Relaxed crystal structures

OsBeGe (P4/nmm), relaxed in r2SCAN:
{"group": "P4/nmm", "origin": 2, "cell": {"a": 3.083, "c": 7.934}, "sites": [["Os", "2c", 0.25, 0.25, 0.2639], ["Be", "2c", 0.25, 0.25, 0.5632], ["Ge", "2c", 0.25, 0.25, 0.8911]]}

OsBeGe (P3212), relaxed in r2SCAN:
{"group": "P3_212", "cell": {"a": 4.481, "c": 6.31}, "sites": [["Os", "3a", 0.4972, 0.5028, "2/3"], ["Be", "3a", 0.1728, 0.8272, "2/3"], ["Ge", "3a", 0.8415, 0.1585, "2/3"]]}
